Relaxed structures from a DFT study of the intrinsic stacking fault on (111) in a random zinc-blende Cd0.5Mg0.5Te alloy

They can include metastable forms and reference structures, such as a clean host or a free molecule. Learned potentials proposed many of the starting structures, and made any amorphous part.

The alloy (36 Cd, 36 Mg and 72 Te atoms), relaxed in r2SCAN:
144
Lattice="13.8125 -7.9747 0 0 15.9493 0 -2.3021 1.3291 22.5664" pbc="T T T"
Cd 6.903 -1.327 0.5
Cd 11.511 -1.333 0.501
Mg -0.004 2.639 0.479
Cd 4.608 2.654 0.482
Mg 9.222 2.681 0.48
Cd 2.307 6.646 0.495
Cd 6.924 6.648 0.487
Mg 11.518 6.642 0.465
Mg -0.013 10.647 0.483
Cd 4.597 10.636 0.511
Mg 9.216 10.618 0.503
Mg 2.29 14.625 0.477
Te 9.21 -5.315 3.309
Te 6.936 -1.352 3.341
Te 11.492 -1.346 3.345
Te 4.605 2.65 3.32
Te 9.21 2.637 3.282
Te -0.023 2.668 3.285
Te 2.333 6.66 3.331
Te 6.907 6.685 3.328
Te 11.482 6.662 3.271
Te 0.027 10.649 3.287
Te 2.299 14.579 3.28
Te 4.604 10.635 3.357
Mg 11.505 -4 4.235
Mg 9.212 0.009 4.232
Cd 11.512 3.992 4.244
Mg 9.214 7.989 4.223
Mg 6.916 11.947 4.235
Cd 0.001 15.942 4.244
Cd 4.6 -0.025 4.26
Cd 2.29 3.984 4.273
Cd 6.918 4.001 4.256
Cd -0.001 7.982 4.264
Mg 4.611 7.986 4.257
Mg 2.303 11.956 4.259
Te 11.549 -3.973 7.035
Te 9.211 0.01 7.031
Te 9.207 7.988 7.022
Te 6.877 11.976 7.038
Te 4.569 -0.027 7.099
Te 2.299 3.986 7.116
Te 6.872 4.012 7.092
Te 11.539 4.008 7.08
Te 0.037 7.963 7.103
Te 4.561 7.96 7.058
Te 2.298 11.953 7.065
Te 0.034 15.925 7.084
Cd 11.52 -6.643 8
Cd 9.212 -2.667 7.989
Mg 2.3 1.336 7.995
Cd 6.897 1.326 8.004
Cd 11.518 1.33 8.019
Mg 0.004 5.316 8.012
Mg 4.585 5.331 8.019
Cd 9.209 5.328 8.017
Mg 2.308 9.318 8.021
Cd 6.888 9.302 8
Mg 0.02 13.284 8.01
Mg 4.591 13.274 7.995
Te 9.243 -2.655 10.828
Te 2.307 1.329 10.793
Te 6.91 1.333 10.84
Te 0.006 5.36 10.812
Te 4.598 5.369 10.821
Te 2.296 9.306 10.828
Te 6.87 9.284 10.84
Te 11.514 9.272 10.839
Te 4.601 13.242 10.793
Te -0.037 13.262 10.811
Te 11.538 1.315 10.859
Te 9.207 5.36 10.856
Cd 2.294 14.604 11.742
Cd 6.899 -1.349 11.76
Mg 11.52 -1.333 11.764
Cd 0.004 2.679 11.758
Cd 4.599 2.687 11.772
Cd 9.224 2.675 11.782
Mg 6.899 6.646 11.776
Mg 11.521 6.637 11.776
Mg 2.3 6.66 11.766
Mg 0.011 10.631 11.765
Mg 4.588 10.618 11.76
Cd 9.197 10.619 11.77
Te 6.903 -1.364 14.598
Te 11.54 -1.317 14.562
Te 0.032 2.681 14.595
Te 4.607 2.705 14.612
Te 9.206 2.697 14.623
Te 2.277 6.636 14.57
Te 6.936 6.632 14.578
Te 11.477 6.631 14.577
Te -0.037 10.613 14.567
Te 4.626 10.637 14.558
Te 9.178 10.604 14.614
Te 2.293 14.618 14.578
Cd 11.5 -3.989 15.52
Cd 4.605 0.016 15.524
Cd 9.215 0.002 15.513
Mg 2.309 4.007 15.536
Mg 6.908 4.001 15.535
Mg 11.52 3.994 15.522
Mg 0.005 7.977 15.515
Cd 4.607 7.964 15.526
Mg 9.208 7.962 15.543
Cd 2.291 11.942 15.515
Mg 6.901 11.949 15.526
Cd -0.023 15.951 15.528
Te 2.345 3.974 18.336
Te 6.911 4.037 18.334
Te 11.476 4.016 18.319
Te 0.032 7.988 18.312
Te 6.901 11.914 18.32
Te 11.515 -4.027 18.359
Te -0.007 0.038 18.369
Te 4.574 0.013 18.364
Te 9.208 -0.008 18.352
Te 4.612 7.972 18.375
Te 9.209 7.971 18.35
Te 2.292 11.928 18.353
Cd 9.199 -2.68 19.3
Mg 2.293 1.341 19.291
Cd 11.525 1.339 19.283
Cd 6.901 1.354 19.284
Cd 0.016 5.315 19.276
Mg 4.609 5.322 19.285
Mg 9.203 5.329 19.3
Mg 2.312 9.29 19.278
Mg 6.913 9.287 19.289
Mg 11.494 9.286 19.306
Cd -0.009 13.298 19.292
Cd 4.607 13.281 19.29
Te 9.206 -2.69 22.142
Te 2.273 1.306 22.092
Te 6.907 1.367 22.126
Te 11.511 1.363 22.124
Te -0.028 5.301 22.117
Te 4.632 5.304 22.089
Te 9.212 5.324 22.107
Te 2.31 9.306 22.077
Te 6.945 9.32 22.093
Te 11.508 9.298 22.113
Te -0.027 13.305 22.136
Te 4.634 13.27 22.132

The alloy (36 Cd, 36 Mg and 72 Te atoms), relaxed in r2SCAN:
144
Lattice="13.8125 -7.9747 0 0 15.9493 0 0 -2.6582 22.566" pbc="T T T"
Cd 9.212 -5.331 0.503
Mg 2.295 -1.332 0.481
Cd 6.895 -1.33 0.484
Mg 11.526 -1.316 0.485
Cd 0.001 2.645 0.494
Cd 4.606 2.653 0.489
Cd 9.224 2.674 0.493
Mg 11.517 6.641 0.494
Mg 2.307 6.66 0.486
Cd 6.901 6.652 0.501
Mg 0.001 10.636 0.472
Mg 4.591 10.618 0.48
Te 9.24 -5.344 3.343
Te 13.795 -5.336 3.339
Te 11.511 -1.353 3.288
Te 2.276 -1.316 3.286
Te 6.902 -1.337 3.323
Te 4.636 2.671 3.325
Te 9.209 2.702 3.335
Te 13.781 2.676 3.278
Te 2.333 6.66 3.289
Te 6.907 6.65 3.347
Te 11.512 6.65 3.301
Te 4.601 10.587 3.284
Mg 13.804 -7.987 4.236
Mg 11.515 -3.983 4.233
Mg 11.515 4.007 4.225
Cd 0.003 7.978 4.243
Mg 9.218 7.956 4.235
Cd 2.303 11.956 4.242
Cd 6.903 -4.013 4.258
Cd 4.589 -0.001 4.277
Cd 9.218 0.014 4.255
Cd 2.302 3.991 4.26
Mg 6.91 4.002 4.254
Mg 4.608 7.966 4.263
Te 11.514 -3.98 7.031
Te 0.038 0.013 7.036
Te 11.509 4.001 7.024
Te 9.179 7.986 7.038
Te 6.872 -4.015 7.097
Te 4.601 -0.001 7.118
Te 9.175 0.024 7.091
Te 2.339 3.973 7.1
Te 6.862 3.973 7.056
Te 0.03 7.994 7.079
Te 4.601 7.964 7.068
Te 2.337 11.938 7.083
Cd 11.513 -6.655 7.991
Mg 4.604 -2.653 7.995
Cd 9.2 -2.662 8.003
Mg 2.305 1.328 8.012
Mg 6.888 1.344 8.018
Cd 11.512 1.34 8.015
Cd 0.008 5.315 8.018
Mg 4.609 5.329 8.021
Cd 9.19 5.313 8.002
Mg 2.323 9.297 8.01
Mg 6.894 9.286 7.995
Cd 0.011 13.293 8.002
Te 11.543 -6.64 10.829
Te 4.609 -2.656 10.793
Te 9.213 -2.653 10.84
Te 2.307 1.373 10.812
Te 6.899 1.383 10.819
Te 4.597 5.32 10.828
Te 9.171 5.298 10.842
Te 2.265 9.277 10.811
Te 6.903 9.257 10.793
Te 0.002 13.26 10.84
Te 11.508 1.376 10.854
Te 0.027 5.304 10.858
Cd 4.596 10.618 11.743
Cd 9.2 -5.335 11.762
Cd 2.305 -1.308 11.758
Cd 6.901 -1.299 11.771
Cd 11.526 -1.309 11.78
Mg 0.01 2.656 11.764
Mg 4.601 2.674 11.765
Mg 9.199 2.659 11.776
Mg 2.312 6.645 11.763
Mg 6.889 6.632 11.759
Cd 11.499 6.634 11.771
Mg 0.011 10.624 11.776
Te 9.208 -5.352 14.601
Te 2.335 -1.311 14.595
Te 6.911 -1.284 14.612
Te 11.511 -1.288 14.622
Te 4.578 2.648 14.569
Te 9.236 2.643 14.578
Te 13.781 2.639 14.577
Te 0.033 2.668 14.561
Te 2.265 6.624 14.565
Te 11.482 6.618 14.615
Te 6.93 6.65 14.558
Te 4.598 10.628 14.579
Cd 13.806 -7.977 15.524
Cd 6.909 -3.972 15.526
Cd 11.521 -3.982 15.507
Mg 4.61 0.018 15.532
Mg 9.211 0.011 15.536
Mg 2.308 3.991 15.515
Cd 6.907 3.977 15.524
Mg 11.51 3.974 15.535
Mg 0.013 7.979 15.528
Cd 4.593 7.951 15.515
Mg 9.204 7.961 15.531
Cd 2.281 11.959 15.529
Te 11.514 -3.987 18.345
Te 4.643 -0.011 18.331
Te 9.214 0.049 18.337
Te 13.783 0.026 18.328
Te 2.334 4.005 18.313
Te 11.509 3.986 18.339
Te 9.203 7.927 18.327
Te 6.877 -3.972 18.366
Te 0.009 -0.038 18.364
Te 6.909 3.988 18.373
Te 4.591 7.937 18.353
Te 2.295 11.997 18.371
Cd 11.504 -6.662 19.287
Mg 4.594 -2.643 19.288
Cd 9.205 -2.632 19.287
Cd 2.319 1.331 19.281
Mg 6.91 1.336 19.272
Mg 11.507 1.346 19.291
Cd 0.016 5.327 19.298
Mg 4.613 5.301 19.293
Mg 9.215 5.296 19.285
Mg 13.794 5.298 19.299
Cd 2.296 9.312 19.306
Cd 6.907 9.293 19.287
Te 11.509 -6.616 22.126
Te 4.569 -2.673 22.087
Te 9.233 -2.665 22.129
Te 6.91 1.332 22.073
Te 2.3 1.364 22.124
Te 11.547 1.351 22.093
Te 0.009 5.324 22.145
Te 4.58 5.326 22.094
Te 9.239 5.292 22.09
Te 13.808 5.283 22.103
Te 6.881 9.276 22.129
Te 2.303 9.303 22.154

The alloy (36 Cd, 36 Mg and 72 Te atoms), relaxed in r2SCAN:
144
Lattice="13.8125 -7.9747 0 0 15.9493 0 2.3021 1.3291 22.5662" pbc="T T T"
Mg 13.822 -5.326 0.496
Mg 6.887 -1.329 0.481
Cd 11.515 -1.327 0.502
Mg 4.607 2.646 0.481
Cd 9.206 2.666 0.481
Mg 13.818 2.674 0.483
Cd 2.31 6.643 0.502
Cd 6.904 6.64 0.482
Cd 11.524 6.649 0.489
Mg 4.599 10.633 0.484
Cd 9.2 10.632 0.515
Mg 2.31 14.627 0.468
Te 13.816 -5.313 3.304
Te 6.903 -1.371 3.284
Te 11.543 -1.352 3.344
Te 13.811 2.635 3.286
Te 4.581 2.669 3.286
Te 9.207 2.655 3.319
Te 2.285 6.63 3.344
Te 6.935 6.66 3.319
Te 11.511 6.685 3.33
Te 4.634 10.646 3.288
Te 2.273 14.64 3.274
Te 9.209 10.634 3.36
Mg 11.522 -4.004 4.235
Cd 4.605 -0.006 4.247
Mg 13.817 0.008 4.236
Mg 2.297 3.976 4.234
Mg 13.817 7.992 4.222
Cd 2.304 11.967 4.239
Cd 9.206 -0.022 4.256
Cd 6.893 3.988 4.274
Cd 11.521 4.002 4.258
Cd 4.606 7.981 4.264
Mg 9.212 7.984 4.255
Mg 6.908 11.955 4.261
Te 11.483 -3.974 7.038
Te 13.817 0.009 7.033
Te 2.341 4.002 7.035
Te 13.811 7.988 7.021
Te 4.639 -0.024 7.086
Te 9.175 -0.026 7.096
Te 6.904 3.988 7.116
Te 11.477 4.013 7.094
Te 4.643 7.962 7.103
Te 9.165 7.959 7.056
Te 2.331 11.983 7.076
Te 6.903 11.953 7.067
Mg 9.196 -2.675 7.993
Cd 13.817 -2.667 7.991
Cd 2.311 1.332 8
Mg 6.906 1.336 7.994
Cd 11.503 1.326 8.004
Mg 4.608 5.316 8.012
Mg 9.19 5.332 8.02
Cd 13.815 5.328 8.016
Cd 2.311 9.306 8.019
Mg 6.913 9.318 8.022
Cd 11.492 9.301 8
Mg 4.624 13.285 8.01
Te 9.203 -2.707 10.792
Te 13.845 -2.655 10.829
Te 2.303 1.297 10.839
Te 6.91 1.329 10.792
Te 11.514 1.333 10.84
Te 4.608 5.358 10.812
Te 9.201 5.369 10.821
Te 6.899 9.306 10.829
Te 11.472 9.283 10.841
Te 4.565 13.261 10.811
Te 13.81 5.361 10.856
Te 2.328 9.291 10.859
Cd 6.896 -1.346 11.741
Cd 13.799 -5.33 11.771
Cd 11.501 -1.349 11.76
Cd 4.606 2.677 11.757
Cd 9.202 2.687 11.771
Cd 13.827 2.676 11.782
Mg 2.311 6.643 11.763
Mg 11.501 6.645 11.777
Mg 6.902 6.66 11.765
Mg 4.614 10.63 11.765
Mg 9.191 10.618 11.76
Mg 2.312 14.612 11.776
Te 13.783 -5.342 14.616
Te 11.508 -1.362 14.598
Te 6.899 -1.334 14.577
Te 4.638 2.677 14.594
Te 9.213 2.705 14.611
Te 13.813 2.699 14.624
Te 6.881 6.634 14.569
Te 11.541 6.631 14.58
Te 2.334 6.659 14.561
Te 4.57 10.61 14.567
Te 9.233 10.637 14.559
Te 2.273 14.606 14.578
Mg 11.506 -3.997 15.529
Cd 4.586 0 15.533
Cd 9.208 0.016 15.522
Cd 13.82 0.004 15.511
Cd 2.296 3.988 15.517
Mg 6.913 4.004 15.534
Mg 11.513 3.999 15.539
Mg 4.612 7.975 15.519
Cd 9.209 7.963 15.524
Mg 13.815 7.964 15.538
Cd 6.897 11.939 15.516
Mg 2.317 11.969 15.521
Te 11.502 -4.029 18.325
Te 13.811 -0.006 18.349
Te 6.944 3.97 18.333
Te 11.512 4.032 18.34
Te 4.637 7.983 18.318
Te 13.814 7.973 18.344
Te 2.273 11.99 18.318
Te 4.602 0.035 18.377
Te 9.171 0.014 18.361
Te 2.31 3.95 18.355
Te 9.209 7.969 18.373
Te 6.893 11.924 18.354
Cd 9.206 -2.667 19.292
Cd 13.806 -2.679 19.294
Mg 2.286 1.314 19.295
Mg 6.897 1.343 19.308
Cd 11.503 1.348 19.286
Cd 4.62 5.312 19.29
Mg 9.209 5.318 19.28
Mg 13.808 5.33 19.284
Cd 2.318 9.313 19.279
Mg 6.914 9.286 19.291
Mg 11.515 9.287 19.27
Cd 4.596 13.297 19.305
Te 13.838 -2.68 22.135
Te 9.182 -2.646 22.135
Te 2.335 1.346 22.098
Te 6.905 1.331 22.114
Te 11.483 1.309 22.128
Te 4.608 5.288 22.135
Te 9.177 5.299 22.082
Te 13.839 5.306 22.086
Te 2.309 9.338 22.119
Te 6.904 9.335 22.092
Te 11.516 9.305 22.072
Te 4.607 13.298 22.153

The alloy (36 Cd, 36 Mg and 72 Te atoms), relaxed in r2SCAN:
144
Lattice="13.8125 -7.9747 0 0 15.9493 0 0 -2.6582 22.5665" pbc="T T T"
Mg 11.523 -6.667 0.501
Cd 9.208 -2.656 0.487
Mg 4.589 -2.647 0.471
Mg 2.292 1.308 0.475
Cd 6.888 1.328 0.472
Mg 11.523 1.344 0.479
Cd 0.003 5.321 0.476
Cd 4.608 5.326 0.483
Cd 9.227 5.315 0.48
Mg 2.308 9.312 0.481
Cd 6.905 9.293 0.48
Mg 0.001 13.298 0.484
Te 11.51 -6.657 3.305
Te 4.607 -2.653 3.273
Te 9.234 -2.67 3.329
Te 13.792 -2.673 3.32
Te 2.27 1.312 3.276
Te 6.897 1.367 3.312
Te 11.515 1.367 3.28
Te 4.632 5.336 3.324
Te 9.209 5.316 3.328
Te 13.787 5.333 3.29
Te 2.337 9.286 3.281
Te 6.909 9.258 3.324
Mg 13.804 -7.979 4.233
Mg 11.514 -4.011 4.234
Mg 6.911 4.003 4.248
Mg 11.512 3.998 4.225
Cd 0.001 7.983 4.248
Mg 9.223 7.967 4.23
Cd 2.295 11.961 4.244
Cd 6.904 -4.004 4.252
Cd 4.595 0.008 4.267
Cd 9.212 0.013 4.251
Cd 2.313 3.982 4.254
Mg 4.603 7.973 4.264
Te 11.515 -3.987 7.035
Te 0.035 0.013 7.037
Te 11.507 3.999 7.027
Te 9.183 7.989 7.037
Te 6.875 -4.009 7.094
Te 4.604 0.003 7.11
Te 9.177 0.025 7.091
Te 2.34 3.971 7.097
Te 6.868 3.978 7.052
Te 0.026 7.993 7.087
Te 4.599 7.968 7.071
Te 2.331 11.942 7.086
Cd 11.514 -6.659 8.003
Cd 9.204 -2.662 8.004
Mg 4.603 -2.65 7.985
Mg 2.306 1.326 8.006
Mg 6.89 1.348 8.01
Cd 11.51 1.339 8.024
Cd 0.009 5.312 8.018
Mg 4.61 5.329 8.012
Cd 9.192 5.317 8.004
Mg 2.32 9.301 8.008
Mg 6.895 9.291 7.987
Cd 0.005 13.294 8.006
Te 11.543 -6.643 10.838
Te 4.609 -2.657 10.785
Te 9.214 -2.655 10.839
Te 2.308 1.37 10.807
Te 6.899 1.383 10.813
Te 4.597 5.319 10.821
Te 9.17 5.298 10.844
Te 2.265 9.276 10.81
Te 6.902 9.258 10.787
Te 0.001 13.259 10.843
Te 11.508 1.373 10.861
Te 0.028 5.3 10.858
Cd 4.596 10.619 11.74
Cd 9.197 -5.336 11.763
Cd 2.307 -1.309 11.755
Cd 6.9 -1.299 11.764
Cd 11.527 -1.314 11.782
Mg 0.012 2.653 11.765
Mg 4.601 2.674 11.759
Mg 9.197 2.658 11.775
Mg 2.314 6.644 11.761
Mg 6.886 6.634 11.755
Cd 11.497 6.63 11.777
Mg 0.012 10.623 11.778
Te 9.206 -5.349 14.601
Te 2.336 -1.309 14.593
Te 6.912 -1.281 14.605
Te 11.512 -1.29 14.624
Te 4.579 2.65 14.564
Te 9.238 2.645 14.577
Te 13.782 2.643 14.579
Te 0.032 2.669 14.562
Te 2.267 6.625 14.563
Te 11.48 6.618 14.62
Te 6.927 6.653 14.554
Te 4.597 10.633 14.577
Cd 13.806 -7.977 15.522
Cd 6.907 -3.968 15.523
Cd 11.52 -3.985 15.513
Mg 4.612 0.019 15.527
Mg 9.212 0.012 15.532
Mg 2.309 3.989 15.514
Cd 6.908 3.98 15.52
Mg 11.511 3.975 15.54
Mg 0.014 7.98 15.523
Cd 4.592 7.956 15.515
Mg 9.2 7.963 15.528
Cd 2.281 11.962 15.534
Te 4.647 -0.015 18.326
Te 9.215 0.046 18.332
Te 13.783 0.025 18.321
Te 2.333 3.997 18.313
Te 11.51 3.983 18.346
Te 9.197 7.926 18.323
Te 6.876 -3.97 18.363
Te 11.513 -3.996 18.352
Te 0.009 -0.043 18.36
Te 6.911 3.986 18.369
Te 4.589 7.939 18.353
Te 2.295 11.997 18.376
Cd 11.503 -6.671 19.284
Mg 4.594 -2.643 19.288
Cd 9.204 -2.636 19.282
Cd 2.321 1.325 19.275
Mg 6.912 1.333 19.262
Mg 11.507 1.342 19.285
Cd 0.017 5.325 19.286
Mg 4.613 5.299 19.275
Mg 9.214 5.296 19.278
Mg 13.793 5.296 19.302
Cd 2.291 9.31 19.303
Cd 6.905 9.295 19.282
Te 11.509 -6.689 22.12
Te 4.568 -2.672 22.087
Te 9.238 -2.634 22.121
Te 2.307 1.292 22.114
Te 6.914 1.337 22.06
Te 11.552 1.318 22.085
Te 0.008 5.349 22.127
Te 4.574 5.334 22.07
Te 9.242 5.333 22.08
Te 13.807 5.307 22.108
Te 2.295 9.307 22.15
Te 6.875 9.321 22.121

The alloy (36 Cd, 36 Mg and 72 Te atoms), relaxed in r2SCAN:
144
Lattice="13.8125 -7.9747 0 0 15.9493 0 2.3021 1.3291 22.5667" pbc="T T T"
Cd 9.204 -2.659 0.493
Cd 13.813 -2.653 0.494
Mg 2.289 1.309 0.484
Cd 6.89 1.325 0.467
Mg 11.522 1.342 0.484
Cd 4.607 5.321 0.474
Cd 9.225 5.319 0.46
Mg 13.812 5.322 0.472
Mg 2.308 9.311 0.485
Cd 6.91 9.301 0.478
Mg 11.521 9.283 0.501
Mg 4.589 13.301 0.476
Te 9.21 -2.7 3.337
Te 13.81 -2.662 3.345
Te 2.274 1.341 3.289
Te 6.907 1.331 3.306
Te 11.539 1.318 3.286
Te 4.577 5.304 3.312
Te 9.207 5.352 3.301
Te 13.816 5.353 3.275
Te 2.283 9.286 3.285
Te 6.934 9.318 3.322
Te 11.509 9.3 3.305
Te 4.636 13.275 3.277
Mg 11.519 -4.003 4.233
Mg 13.816 -0.005 4.234
Mg 2.292 3.976 4.237
Cd 11.517 3.992 4.245
Mg 9.217 7.987 4.245
Mg 13.807 7.984 4.223
Cd 2.303 11.963 4.238
Cd 4.588 -0.006 4.255
Cd 9.222 -0.011 4.255
Cd 6.907 4 4.268
Cd 4.61 7.981 4.26
Mg 6.902 11.959 4.26
Te 11.484 -3.977 7.039
Te 13.818 0.004 7.034
Te 2.339 3.998 7.041
Te 9.17 7.964 7.05
Te 13.808 7.985 7.025
Te 4.632 -0.022 7.095
Te 9.182 -0.02 7.095
Te 6.911 3.992 7.113
Te 11.479 4.01 7.085
Te 4.639 7.962 7.101
Te 2.327 11.979 7.078
Te 6.9 11.955 7.068
Mg 9.197 -2.671 7.984
Cd 13.816 -2.67 7.998
Cd 2.305 1.331 8.01
Mg 6.908 1.339 7.985
Cd 11.509 1.328 8.009
Mg 4.61 5.314 8.006
Mg 9.197 5.336 8.011
Cd 13.812 5.325 8.018
Cd 2.309 9.303 8.021
Mg 6.913 9.317 8.011
Cd 11.494 9.301 8.006
Mg 4.62 13.283 8.008
Te 9.204 -2.704 10.785
Te 13.846 -2.654 10.835
Te 2.303 1.297 10.846
Te 6.911 1.331 10.785
Te 11.517 1.334 10.843
Te 4.611 5.359 10.807
Te 9.204 5.372 10.814
Te 6.901 9.307 10.82
Te 11.472 9.285 10.845
Te 4.567 13.262 10.81
Te 13.811 5.361 10.856
Te 2.33 9.289 10.86
Cd 6.898 -1.343 11.739
Cd 13.799 -5.33 11.776
Cd 11.5 -1.348 11.761
Cd 4.609 2.679 11.755
Cd 9.202 2.69 11.765
Cd 13.83 2.676 11.784
Mg 2.315 6.641 11.764
Mg 11.502 6.646 11.777
Mg 6.904 6.662 11.759
Mg 4.617 10.631 11.762
Mg 9.189 10.622 11.755
Mg 2.314 14.61 11.778
Te 13.781 -5.346 14.619
Te 11.507 -1.362 14.599
Te 6.898 -1.331 14.576
Te 4.636 2.676 14.593
Te 9.212 2.707 14.605
Te 13.813 2.696 14.625
Te 6.88 6.635 14.564
Te 11.539 6.631 14.578
Te 2.334 6.655 14.562
Te 4.568 10.61 14.564
Te 9.229 10.639 14.553
Te 2.27 14.602 14.579
Mg 11.503 -3.998 15.526
Cd 4.582 -0.001 15.534
Cd 9.207 0.02 15.521
Cd 13.821 0.001 15.512
Cd 2.294 3.983 15.52
Mg 6.912 4.005 15.528
Mg 11.513 3.998 15.533
Mg 4.611 7.976 15.516
Cd 9.208 7.966 15.52
Mg 13.813 7.96 15.54
Cd 6.894 11.941 15.514
Mg 2.316 11.966 15.524
Te 11.503 -4.03 18.32
Te 6.946 3.973 18.327
Te 11.517 4.034 18.334
Te 4.639 7.986 18.315
Te 13.814 7.97 18.346
Te 2.275 11.987 18.322
Te 4.597 0.036 18.377
Te 9.177 0.023 18.361
Te 13.817 -0.007 18.351
Te 2.309 3.945 18.358
Te 9.213 7.975 18.369
Te 6.893 11.926 18.352
Cd 9.208 -2.662 19.273
Cd 13.807 -2.68 19.29
Mg 2.284 1.311 19.303
Mg 6.894 1.345 19.292
Cd 11.508 1.351 19.283
Cd 4.619 5.314 19.273
Mg 9.212 5.321 19.26
Mg 13.81 5.328 19.285
Cd 2.321 9.312 19.287
Mg 6.918 9.289 19.283
Mg 11.517 9.288 19.271
Cd 4.596 13.298 19.302
Te 13.811 -2.699 22.128
Te 9.175 -2.637 22.109
Te 2.296 1.322 22.108
Te 6.866 1.315 22.093
Te 11.543 1.347 22.122
Te 4.601 5.277 22.112
Te 9.213 5.32 22.057
Te 13.853 5.3 22.086
Te 2.31 9.334 22.127
Te 6.879 9.322 22.081
Te 11.543 9.326 22.07
Te 4.599 13.292 22.148

The alloy (36 Cd, 36 Mg and 72 Te atoms), relaxed in r2SCAN:
144
Lattice="13.8125 -7.9747 0 0 15.9493 0 -2.3021 1.3291 22.5667" pbc="T T T"
Cd 9.209 -2.656 0.502
Mg 2.291 1.309 0.468
Cd 6.891 1.324 0.478
Mg 11.526 1.343 0.481
Cd 0.002 5.322 0.474
Cd 4.604 5.325 0.473
Cd 9.229 5.317 0.461
Mg 2.308 9.315 0.491
Cd 6.906 9.298 0.489
Mg 11.522 9.284 0.493
Mg 0.003 13.295 0.472
Mg 4.586 13.298 0.488
Te 2.304 1.328 3.269
Te 6.928 1.315 3.319
Te 11.492 1.314 3.282
Te -0.028 5.304 3.317
Te 9.215 5.349 3.302
Te 4.601 5.356 3.312
Te 2.331 9.323 3.294
Te 6.904 9.302 3.336
Te 11.488 9.314 3.293
Te 0.034 13.272 3.275
Te 4.603 13.25 3.292
Te 9.205 -2.664 3.35
Mg 11.501 -3.999 4.239
Mg 9.219 -0.007 4.235
Cd 11.519 3.986 4.245
Mg 4.602 7.992 4.25
Mg 9.209 7.987 4.227
Mg 6.904 11.958 4.231
Cd -0.006 15.942 4.249
Cd 4.603 -0.02 4.254
Cd 2.302 3.988 4.265
Cd 6.906 3.994 4.251
Cd 0.011 7.986 4.255
Mg 2.307 11.957 4.251
Te 11.547 -3.977 7.043
Te 9.214 0.005 7.035
Te 9.205 7.985 7.029
Te 6.877 11.975 7.038
Te 4.574 -0.024 7.093
Te 2.306 3.988 7.11
Te 6.875 4.01 7.092
Te 11.538 4.003 7.084
Te 0.037 7.963 7.096
Te 4.563 7.964 7.053
Te 2.298 11.955 7.06
Te 0.03 15.927 7.09
Cd 11.517 -6.645 8.01
Cd 9.211 -2.67 7.998
Mg 2.303 1.337 7.986
Cd 6.902 1.325 8.006
Cd 11.519 1.325 8.023
Mg 0.007 5.314 8.002
Mg 4.59 5.334 8.012
Cd 9.21 5.325 8.021
Mg 2.308 9.32 8.012
Cd 6.889 9.303 8.004
Mg 0.02 13.284 8.005
Mg 4.591 13.276 7.987
Te 9.24 -2.655 10.835
Te 2.307 1.331 10.786
Te 6.91 1.333 10.841
Te 0.007 5.359 10.804
Te 4.598 5.371 10.815
Te 2.295 9.308 10.82
Te 6.867 9.285 10.843
Te 11.512 9.272 10.846
Te 4.598 13.245 10.787
Te -0.037 13.263 10.808
Te 11.538 1.314 10.862
Te 9.206 5.36 10.859
Cd 2.292 14.607 11.74
Cd 6.895 -1.349 11.762
Mg 11.522 -1.336 11.763
Cd 0.005 2.68 11.755
Cd 4.597 2.689 11.765
Cd 9.224 2.674 11.783
Mg 6.896 6.646 11.776
Mg 11.523 6.635 11.778
Mg 2.298 6.662 11.759
Mg 0.012 10.632 11.761
Mg 4.584 10.621 11.755
Cd 9.194 10.619 11.776
Te 6.905 -1.362 14.6
Te 11.544 -1.32 14.561
Te 0.034 2.678 14.592
Te 4.61 2.705 14.606
Te 9.21 2.696 14.624
Te 2.277 6.635 14.565
Te 6.936 6.631 14.578
Te 11.48 6.629 14.579
Te -0.034 10.611 14.564
Te 4.626 10.638 14.553
Te 9.178 10.604 14.619
Te 2.295 14.619 14.577
Cd 11.504 -3.992 15.521
Cd 4.605 0.018 15.523
Cd 9.219 0.002 15.512
Mg 2.31 4.005 15.529
Mg 6.91 3.999 15.534
Mg 11.526 3.991 15.522
Mg 0.008 7.976 15.514
Cd 4.606 7.964 15.522
Mg 9.209 7.961 15.541
Cd 2.293 11.941 15.514
Mg 6.898 11.95 15.526
Cd -0.02 15.95 15.533
Te 2.342 3.971 18.328
Te 6.911 4.035 18.334
Te 11.481 4.014 18.319
Te 0.032 7.988 18.313
Te 9.206 7.972 18.347
Te 6.893 11.919 18.321
Te 11.515 -4.029 18.359
Te -0.008 0.038 18.376
Te 4.572 0.02 18.363
Te 9.213 -0.005 18.351
Te 4.606 7.972 18.371
Te 2.29 11.928 18.351
Cd 9.197 -2.678 19.285
Mg 2.291 1.343 19.294
Cd 11.529 1.341 19.287
Cd 6.902 1.351 19.281
Cd 0.016 5.314 19.269
Mg 4.606 5.319 19.266
Mg 9.205 5.329 19.284
Mg 2.311 9.291 19.279
Mg 6.908 9.287 19.273
Mg 11.489 9.285 19.303
Cd -0.008 13.299 19.296
Cd 4.602 13.287 19.285
Te 9.203 -2.698 22.122
Te 4.573 -2.636 22.124
Te 2.268 1.309 22.095
Te 6.94 1.349 22.119
Te 11.523 1.364 22.129
Te 0.001 5.278 22.107
Te 4.609 5.319 22.065
Te 9.252 5.301 22.084
Te 2.272 9.326 22.076
Te 6.935 9.326 22.074
Te 11.504 9.294 22.109
Te -0.002 13.292 22.141
